Relaxed structures from a DFT study of randomly placed interstitial C atoms in Ti (P63/mmc); 3.1 per 100 lattice sites

They can include metastable forms, forms that only their symmetry keeps from distorting, and reference structures, such as a clean host or a free molecule. Many lattices were held, and may come from another functional. Learned potentials proposed many of the starting structures, and made any amorphous part.

A periodic cell (6 C and 192 Ti atoms), relaxed in PBEsol with the lattice free:
198
Lattice="11.6341 0.003 9.2511 -5.823 -10.0671 9.2553 5.8189 -10.0657 -9.2564" pbc="T T T"
Ti 4.366 -9.228 -5.779
Ti 7.276 -9.184 -5.764
Ti 5.813 -11.736 -5.733
Ti 2.908 -13.417 -3.468
Ti 5.811 -13.432 -3.47
Ti 4.34 -10.895 -3.463
Ti 7.264 -10.876 -3.486
Ti 10.185 -10.901 -3.482
Ti 2.912 -8.386 -3.455
Ti 5.804 -8.386 -3.477
Ti 8.722 -8.383 -3.484
Ti 4.37 -5.865 -3.478
Ti 2.901 -16.773 -1.172
Ti 1.436 -14.273 -1.167
Ti 4.358 -14.274 -1.175
Ti 7.271 -14.287 -1.183
Ti 8.689 -11.753 -1.206
Ti 11.637 -11.756 -1.228
Ti 2.881 -11.731 -1.167
Ti 5.812 -11.737 -1.18
Ti 4.369 -9.207 -1.164
Ti 7.268 -9.207 -1.16
Ti 10.182 -9.204 -1.201
Ti 13.104 -9.219 -1.217
Ti 2.924 -6.708 -1.153
Ti 5.818 -6.711 -1.16
Ti 8.71 -6.713 -1.172
Ti 1.457 -4.201 -1.163
Ti 1.458 -9.214 -1.147
Ti 4.358 -4.215 -1.142
C 11.651 -10.078 -0.019
Ti -0.004 -18.451 1.142
Ti 2.904 -18.449 1.143
Ti 1.447 -15.952 1.132
Ti 4.363 -15.966 1.109
Ti 7.27 -15.952 1.137
Ti 11.634 -13.461 1.113
Ti -0.004 -13.429 1.14
Ti 2.906 -13.433 1.09
Ti 5.824 -13.427 1.091
Ti 8.727 -13.43 1.1
Ti 1.421 -10.89 1.122
Ti 4.356 -10.897 1.094
Ti 7.249 -10.878 1.094
Ti 15.983 -10.891 1.124
Ti 1.454 -5.899 1.122
Ti 10.172 -5.875 1.112
Ti -0.009 -3.361 1.1
Ti 2.909 -3.355 1.103
Ti 1.45 -0.83 1.102
Ti 10.141 -10.884 1.154
Ti 13.119 -10.89 1.196
Ti -0.005 -8.386 1.16
Ti 2.907 -8.387 1.151
Ti 5.807 -8.38 1.153
Ti 8.684 -8.361 1.189
Ti 11.637 -8.395 1.191
Ti 14.576 -8.371 1.179
Ti 4.37 -5.881 1.153
Ti 7.262 -5.889 1.162
Ti 5.803 -3.369 1.165
C 4.365 -12.586 2.298
C 10.19 -12.595 2.324
C 11.634 -5.029 2.318
C 1.447 -2.516 2.31
Ti 4.362 -19.286 3.465
Ti -0.012 -16.777 3.455
Ti 2.916 -16.779 3.456
Ti 5.818 -16.779 3.459
Ti 8.725 -16.782 3.463
Ti -1.469 -14.26 3.458
Ti 1.426 -14.288 3.481
Ti 4.375 -14.276 3.501
Ti 7.278 -14.284 3.516
Ti 10.184 -14.273 3.529
Ti 13.121 -14.264 3.495
Ti -0.023 -11.732 3.46
Ti 2.907 -11.731 3.5
Ti 5.815 -11.742 3.517
Ti 8.716 -11.748 3.518
Ti 11.637 -11.731 3.539
Ti 14.559 -11.743 3.487
Ti -1.45 -9.218 3.472
Ti 1.447 -9.203 3.463
Ti 4.359 -9.19 3.5
Ti 7.266 -9.228 3.487
Ti 10.162 -9.191 3.525
Ti 13.111 -9.211 3.493
Ti -0.001 -6.712 3.47
Ti 2.904 -6.717 3.468
Ti 5.823 -6.709 3.473
Ti 8.698 -6.71 3.515
Ti 11.64 -6.7 3.547
Ti 14.572 -6.712 3.5
Ti -1.472 -4.204 3.5
Ti 1.455 -4.201 3.519
Ti 4.382 -4.21 3.501
Ti 7.267 -4.185 3.479
Ti 10.179 -4.183 3.534
Ti 2.912 -1.673 3.513
Ti 5.821 -1.67 3.473
Ti 1.453 -15.979 5.744
Ti -0.011 -13.419 5.733
Ti 2.898 -13.433 5.734
Ti 1.427 -10.891 5.741
Ti 5.812 -18.45 5.762
Ti 8.738 -18.445 5.766
Ti 4.359 -15.962 5.771
Ti 7.279 -15.951 5.771
Ti 10.178 -15.959 5.783
Ti 13.085 -15.943 5.771
Ti -2.9 -13.416 5.786
Ti 5.828 -13.433 5.791
Ti 8.722 -13.42 5.792
Ti 11.653 -13.431 5.793
Ti -1.479 -10.888 5.752
Ti 4.377 -10.88 5.766
Ti 7.268 -10.893 5.806
Ti 10.17 -10.894 5.809
Ti 13.096 -10.891 5.804
Ti -2.911 -8.39 5.778
Ti -0.007 -8.383 5.78
Ti 2.896 -8.394 5.786
Ti 5.822 -8.39 5.791
Ti 8.712 -8.39 5.813
Ti 11.638 -8.406 5.815
Ti -1.457 -5.882 5.77
Ti 1.449 -5.898 5.782
Ti 4.351 -5.902 5.77
Ti 7.26 -5.866 5.785
Ti 10.162 -5.886 5.801
Ti 13.106 -5.878 5.793
Ti 2.919 -3.376 5.781
Ti 5.814 -3.379 5.764
Ti 8.705 -3.353 5.786
Ti 11.629 -3.34 5.792
Ti 7.288 -0.85 5.768
C 1.451 -12.58 6.946
Ti 10.184 -19.285 8.084
Ti 5.816 -16.76 8.056
Ti 8.744 -16.776 8.08
Ti 11.63 -16.776 8.079
Ti 1.447 -14.269 8.149
Ti 4.371 -14.264 8.118
Ti 10.18 -14.26 8.092
Ti 7.287 -14.247 8.096
Ti -2.903 -11.727 8.088
Ti 5.817 -11.715 8.099
Ti 8.711 -11.729 8.107
Ti 11.621 -11.743 8.102
Ti -4.367 -9.205 8.081
Ti -1.466 -9.212 8.097
Ti 1.442 -9.202 8.13
Ti 4.363 -9.208 8.113
Ti 7.267 -9.227 8.112
Ti 10.183 -9.22 8.115
Ti -0.003 -6.71 8.087
Ti 2.898 -6.715 8.089
Ti 5.822 -6.712 8.096
Ti 8.719 -6.713 8.105
Ti 11.63 -6.705 8.104
Ti 4.361 -4.223 8.082
Ti 7.29 -4.211 8.083
Ti 10.164 -4.204 8.088
Ti 8.749 -1.701 8.063
Ti 11.626 -1.658 8.088
Ti -0.007 -11.743 8.157
Ti 2.907 -11.726 8.154
Ti 7.271 -15.932 10.358
Ti 10.186 -15.933 10.393
Ti 2.886 -13.415 10.4
Ti 5.813 -13.409 10.365
Ti 8.752 -13.408 10.378
Ti -1.455 -10.88 10.397
Ti 1.448 -10.892 10.428
Ti 4.375 -10.888 10.419
Ti 7.268 -10.903 10.413
Ti 10.169 -10.902 10.403
Ti -0.01 -8.39 10.411
Ti 2.903 -8.396 10.411
Ti 5.819 -8.39 10.415
Ti 8.723 -8.393 10.41
Ti 4.358 -5.908 10.378
Ti 7.276 -5.882 10.406
Ti 10.172 -5.875 10.405
Ti 8.728 -3.364 10.406
Ti 2.906 -11.734 12.728
Ti 8.726 -11.736 12.724
Ti 1.453 -9.218 12.73
Ti 4.358 -9.217 12.723
Ti 7.276 -9.221 12.727
Ti 5.818 -6.711 12.722
Ti 8.726 -6.711 12.719
Ti 7.27 -14.242 12.779
Ti 5.813 -11.709 12.757
Ti 4.349 -10.898 15.03
Ti 7.272 -10.905 15.031
Ti 5.816 -8.395 15.025

A periodic cell (6 C and 192 Ti atoms), relaxed in PBEsol with the lattice free:
198
Lattice="-8.7311 10.0694 -4.6242 -2.9109 5.035 13.8745 11.6375 10.0661 0.0002" pbc="T T T"
Ti -7.295 9.241 -3.452
Ti -5.822 11.745 -3.469
Ti -2.901 11.743 -3.467
Ti -4.36 14.25 -3.47
Ti -1.457 14.253 -3.465
Ti 2.908 16.778 -3.46
Ti -0.007 16.743 -3.431
Ti 1.448 19.271 -3.423
Ti -2.897 3.393 -1.189
Ti -1.452 5.88 -1.152
Ti -7.249 10.898 -1.164
Ti -4.359 10.921 -1.151
Ti -1.454 10.918 -1.153
Ti 7.28 10.904 -1.198
Ti -5.818 13.424 -1.171
Ti -2.907 13.427 -1.157
Ti -0.004 13.435 -1.154
Ti -4.363 5.892 -1.149
Ti 1.447 5.877 -1.147
Ti -5.814 8.399 -1.147
Ti -2.905 8.404 -1.144
Ti -0.005 8.395 -1.142
Ti 2.898 8.383 -1.138
Ti 1.429 10.897 -1.123
Ti 4.354 10.894 -1.102
Ti 2.904 13.426 -1.106
Ti 5.819 13.433 -1.113
Ti -1.466 15.934 -1.143
Ti 1.454 15.947 -1.14
Ti 4.365 15.963 -1.122
Ti -0.013 18.434 -1.141
Ti 2.933 18.442 -1.144
C 8.733 10.053 -0.005
Ti -1.429 4.216 1.135
Ti 1.466 4.203 1.141
Ti -2.904 6.721 1.149
Ti -7.275 9.222 1.145
Ti -1.452 9.233 1.149
Ti -8.727 11.744 1.102
Ti -5.815 11.741 1.141
Ti -2.913 11.74 1.146
Ti -7.247 14.28 1.113
Ti -4.359 14.254 1.141
Ti 1.457 19.248 1.135
Ti 0.03 1.698 1.169
Ti 0.003 6.715 1.154
Ti 2.912 6.702 1.162
Ti 5.815 6.688 1.17
Ti -4.367 9.23 1.153
Ti 1.462 9.217 1.163
Ti 4.359 9.191 1.174
Ti 7.265 9.202 1.195
Ti -0.009 11.745 1.151
Ti 2.891 11.734 1.163
Ti 5.791 11.744 1.181
Ti 8.733 11.746 1.185
Ti -1.465 14.252 1.152
Ti 1.432 14.266 1.16
Ti 4.35 14.292 1.153
Ti 7.292 14.301 1.156
Ti -2.922 16.766 1.159
Ti -0.008 16.759 1.167
Ti 2.902 16.771 1.162
Ti 5.815 16.784 1.157
Ti -1.478 19.242 1.196
Ti 0.027 3.375 3.447
Ti -4.359 5.915 3.444
Ti -1.451 5.91 3.446
Ti 4.353 10.874 3.447
Ti 7.255 10.899 3.44
Ti 10.228 10.888 3.434
Ti 5.814 13.438 3.413
Ti 8.737 13.449 3.418
Ti 1.449 5.892 3.466
Ti 4.354 5.864 3.472
Ti -5.814 8.405 3.459
Ti -2.911 8.402 3.458
Ti -0.01 8.402 3.461
Ti 2.911 8.385 3.476
Ti 5.799 8.363 3.482
Ti -7.256 10.897 3.482
Ti -4.352 10.908 3.452
Ti -1.475 10.903 3.452
Ti 1.446 10.897 3.468
Ti -8.728 13.447 3.511
Ti -5.802 13.444 3.453
Ti -2.915 13.416 3.461
Ti -0.018 13.432 3.453
Ti 2.917 13.435 3.453
Ti -4.373 15.939 3.471
Ti -1.462 15.944 3.466
Ti 1.455 15.957 3.46
Ti 4.362 15.965 3.476
Ti -2.929 18.442 3.482
Ti -0.003 18.453 3.473
Ti 2.905 18.454 3.466
Ti 1.454 20.963 3.505
C 7.269 12.605 4.62
Ti -1.421 4.217 5.733
Ti -0.01 11.729 5.728
Ti 2.907 11.729 5.735
Ti -5.814 11.751 5.733
Ti -7.253 14.284 5.74
Ti -1.481 14.264 5.745
Ti 1.447 14.257 5.716
Ti 4.359 19.273 5.744
Ti -2.91 6.729 5.77
Ti -0.001 6.727 5.769
Ti 2.916 6.708 5.779
Ti -4.361 9.233 5.765
Ti -1.462 9.225 5.771
Ti 1.457 9.198 5.757
Ti 4.365 9.212 5.791
Ti -8.73 11.744 5.752
Ti -2.91 11.735 5.772
Ti 5.815 11.739 5.836
Ti 8.723 11.696 5.784
Ti -10.205 14.301 5.763
Ti -4.342 14.269 5.754
Ti 4.357 14.291 5.777
Ti 7.235 14.286 5.829
Ti -5.814 16.782 5.78
Ti -2.914 16.771 5.779
Ti -0.009 16.772 5.766
Ti 2.904 16.784 5.767
Ti 5.822 16.801 5.778
Ti -4.369 19.283 5.789
Ti -1.464 19.277 5.784
Ti 1.444 19.274 5.779
Ti -0.028 21.793 5.794
C -1.452 2.533 6.941
C -7.269 12.6 6.947
C 1.444 12.581 6.937
Ti -1.46 5.92 8.113
Ti 1.454 5.902 8.078
Ti -5.816 8.401 8.086
Ti -2.914 8.402 8.086
Ti -0.004 8.397 8.096
Ti 2.902 8.383 8.103
Ti -4.349 10.908 8.126
Ti -1.485 10.902 8.127
Ti 4.363 10.877 8.137
Ti 7.243 10.87 8.135
Ti -2.917 13.431 8.102
Ti -0.02 13.428 8.143
Ti 2.907 13.427 8.14
Ti 5.8 13.43 8.109
Ti 8.719 13.425 8.148
Ti -4.361 15.949 8.1
Ti -1.481 15.934 8.084
Ti 4.392 15.947 8.076
Ti -7.273 15.977 8.125
Ti 1.454 15.954 8.097
Ti 7.275 15.977 8.106
Ti -2.914 18.449 8.096
Ti -5.821 18.462 8.098
Ti -0.014 18.458 8.081
Ti 2.926 18.464 8.078
Ti -1.46 20.972 8.1
Ti 1.427 20.982 8.112
Ti 0.012 23.484 8.074
Ti -7.28 10.918 8.153
Ti 1.443 10.907 8.16
Ti -8.73 13.447 8.155
Ti -5.815 13.441 8.16
Ti 2.903 16.778 10.336
Ti 1.451 19.292 10.349
Ti -2.896 6.729 10.395
Ti 0.009 6.718 10.403
Ti -4.354 9.234 10.394
Ti -1.452 9.224 10.398
Ti 1.455 9.204 10.421
Ti -5.809 11.744 10.427
Ti -0.017 11.735 10.431
Ti 2.926 11.723 10.43
Ti 5.813 11.723 10.409
Ti -8.753 11.752 10.42
Ti -2.914 11.76 10.416
Ti 1.443 14.238 10.391
Ti -7.28 14.28 10.427
Ti -4.349 14.276 10.424
Ti -1.482 14.266 10.422
Ti 4.358 14.259 10.414
Ti 7.261 14.266 10.412
Ti -2.915 16.781 10.407
Ti -0.016 16.771 10.354
Ti 5.827 16.8 10.392
Ti -1.474 19.305 10.378
Ti 4.38 19.294 10.392
C 1.451 17.609 11.562
Ti -1.453 5.89 12.722
Ti -2.906 8.401 12.709
Ti -0.004 8.397 12.718
Ti 1.449 10.899 12.735
Ti 4.366 10.893 12.734
Ti 2.882 13.397 12.707
Ti 5.818 13.404 12.667
Ti 7.283 15.939 12.666

A periodic cell (6 C and 192 Ti atoms), relaxed in PBEsol with the lattice free:
198
Lattice="1.4511 -2.5185 13.8753 -13.096 -7.5542 0.004 7.2721 -12.5821 -4.6247" pbc="T T T"
Ti 1.465 -15.951 -3.471
Ti -4.4 -15.946 -3.464
Ti -1.416 -15.939 -3.523
Ti 0.024 -13.411 -3.512
Ti 2.914 -13.427 -3.481
Ti 5.811 -13.435 -3.464
Ti 4.365 -10.919 -3.48
Ti -5.823 -18.477 -3.426
Ti -2.913 -18.509 -3.426
C -2.878 -15.126 -2.312
Ti -7.33 -14.272 -1.216
Ti -4.391 -14.278 -1.172
Ti 1.475 -14.264 -1.169
Ti 4.365 -14.271 -1.158
Ti -5.836 -11.767 -1.173
Ti 0.023 -11.756 -1.169
Ti 2.927 -11.76 -1.175
Ti 5.801 -11.768 -1.154
Ti -8.767 -11.73 -1.221
Ti -2.903 -11.714 -1.228
Ti 4.346 -9.253 -1.162
Ti -7.277 -9.192 -1.176
Ti -4.376 -9.186 -1.181
Ti -1.463 -9.201 -1.167
Ti 1.458 -9.22 -1.17
Ti -0.007 -6.672 -1.164
Ti 2.867 -6.712 -1.199
Ti 1.445 -4.176 -1.164
Ti -4.375 -19.322 -1.137
Ti -5.879 -16.815 -1.108
Ti -2.915 -16.798 -1.085
Ti 0.028 -16.8 -1.121
Ti -1.413 -14.283 -1.118
Ti -2.908 -6.69 -1.146
C -7.337 -12.586 0.006
C -4.316 -12.571 0.021
Ti 0.039 -13.451 1.137
Ti 2.919 -13.431 1.142
Ti -1.438 -10.907 1.118
Ti 1.478 -10.896 1.103
Ti -2.94 -8.368 1.128
Ti 0.004 -8.371 1.099
Ti 2.92 -8.377 1.127
Ti -5.826 -18.488 1.171
Ti -2.915 -18.499 1.187
Ti -7.289 -15.975 1.208
Ti -4.391 -15.998 1.21
Ti -1.438 -15.971 1.165
Ti 1.463 -15.942 1.151
Ti -8.77 -13.425 1.237
Ti -5.833 -13.397 1.193
Ti -2.888 -13.448 1.236
Ti 5.813 -13.436 1.157
Ti -10.226 -10.898 1.198
Ti -7.308 -10.898 1.234
Ti -4.361 -10.891 1.235
Ti 4.378 -10.913 1.15
Ti -11.648 -8.425 1.194
Ti -8.722 -8.391 1.174
Ti -5.827 -8.382 1.17
Ti -7.264 -5.885 1.166
Ti -4.37 -5.873 1.166
Ti -1.464 -5.866 1.163
Ti 1.438 -5.862 1.163
Ti -2.916 -3.362 1.153
Ti -0.014 -3.363 1.161
C 0.012 -10.051 2.307
Ti -4.371 -19.303 3.463
Ti -1.449 -19.29 3.472
Ti -5.841 -16.803 3.493
Ti -2.911 -16.781 3.471
Ti 0.018 -16.785 3.47
Ti 2.918 -16.78 3.468
Ti -7.295 -14.286 3.501
Ti -4.383 -14.298 3.486
Ti -1.427 -14.299 3.482
Ti 1.481 -14.277 3.46
Ti 4.365 -14.27 3.465
Ti 7.267 -14.267 3.46
Ti 2.939 -11.766 3.487
Ti 5.817 -11.751 3.461
Ti -8.758 -11.738 3.497
Ti -5.837 -11.735 3.51
Ti -2.937 -11.748 3.51
Ti 0.012 -11.743 3.506
Ti -10.171 -9.222 3.483
Ti -7.268 -9.204 3.504
Ti -4.372 -9.192 3.497
Ti -1.463 -9.201 3.5
Ti 1.452 -9.211 3.529
Ti 4.348 -9.227 3.482
Ti -8.709 -6.727 3.494
Ti -5.815 -6.709 3.483
Ti -2.916 -6.698 3.483
Ti -0.009 -6.673 3.507
Ti 2.887 -6.713 3.495
Ti -4.358 -4.198 3.472
Ti -1.462 -4.194 3.472
Ti 1.447 -4.187 3.477
Ti -0.003 -1.686 3.475
Ti -1.447 -15.973 5.745
Ti -2.914 -13.445 5.749
Ti 0.003 -13.442 5.747
Ti -4.391 -20.995 5.765
Ti -5.84 -18.469 5.77
Ti -2.922 -18.46 5.758
Ti 0.021 -18.453 5.759
Ti -4.392 -15.952 5.774
Ti -7.285 -15.946 5.797
Ti 1.472 -15.944 5.761
Ti 4.367 -15.945 5.782
Ti -8.734 -13.425 5.802
Ti -5.831 -13.427 5.782
Ti 2.919 -13.432 5.774
Ti 5.808 -13.429 5.768
Ti -10.199 -10.911 5.801
Ti -7.291 -10.905 5.801
Ti -4.397 -10.884 5.782
Ti -1.46 -10.895 5.75
Ti 1.495 -10.904 5.769
Ti 4.37 -10.903 5.778
Ti -11.647 -8.416 5.799
Ti -8.732 -8.401 5.801
Ti -5.824 -8.391 5.798
Ti -2.93 -8.374 5.801
Ti -0.01 -8.362 5.794
Ti 2.923 -8.373 5.801
Ti -7.275 -5.89 5.792
Ti -4.374 -5.876 5.782
Ti -1.47 -5.874 5.794
Ti 1.455 -5.874 5.794
Ti -2.911 -3.365 5.781
Ti -0.013 -3.375 5.783
C -1.455 -12.576 6.944
Ti -4.38 -19.313 8.039
Ti -1.45 -19.295 8.024
Ti -2.929 -16.762 8.039
Ti -5.847 -16.801 8.078
Ti 0.024 -16.77 8.072
Ti 2.917 -16.786 8.087
Ti -7.281 -14.26 8.088
Ti -4.399 -14.262 8.109
Ti -1.457 -14.253 8.139
Ti 1.482 -14.266 8.109
Ti 4.362 -14.265 8.092
Ti 7.253 -14.279 8.06
Ti 5.805 -11.75 8.077
Ti -8.734 -11.74 8.095
Ti -5.838 -11.736 8.093
Ti -2.924 -11.732 8.142
Ti 2.916 -11.743 8.102
Ti -10.181 -9.229 8.09
Ti -7.267 -9.228 8.095
Ti -4.371 -9.214 8.111
Ti -1.463 -9.19 8.136
Ti 1.456 -9.214 8.106
Ti 4.348 -9.226 8.088
Ti -5.815 -6.713 8.095
Ti -2.911 -6.709 8.105
Ti 0.001 -6.698 8.109
Ti 2.907 -6.702 8.1
Ti -1.455 -4.196 8.1
Ti 1.453 -4.189 8.093
Ti 0.002 -11.729 8.154
C -2.901 -20.163 9.23
Ti -1.461 -15.961 10.349
Ti -4.416 -15.929 10.348
Ti -5.864 -18.482 10.42
Ti -7.31 -15.94 10.386
Ti -8.766 -13.411 10.391
Ti -5.847 -13.389 10.393
Ti -2.933 -13.401 10.398
Ti 0.043 -13.408 10.394
Ti 2.925 -13.417 10.398
Ti -10.198 -10.938 10.394
Ti -7.303 -10.912 10.409
Ti -4.403 -10.883 10.415
Ti -1.46 -10.888 10.413
Ti 1.477 -10.881 10.415
Ti 4.37 -10.909 10.393
Ti -8.716 -8.403 10.387
Ti -5.822 -8.388 10.41
Ti -2.925 -8.39 10.427
Ti -0.004 -8.386 10.412
Ti 2.894 -8.376 10.403
Ti -4.364 -5.874 10.396
Ti -1.466 -5.883 10.407
Ti 1.44 -5.873 10.407
Ti -0.004 -3.371 10.403
Ti -10.181 -9.251 12.646
Ti -8.74 -11.744 12.723
Ti -7.243 -9.234 12.686
Ti -4.361 -9.226 12.733
Ti -5.783 -6.721 12.701
Ti -2.911 -6.707 12.72
Ti -0.004 -6.701 12.718
Ti -1.451 -4.198 12.718
Ti 1.455 -4.2 12.716
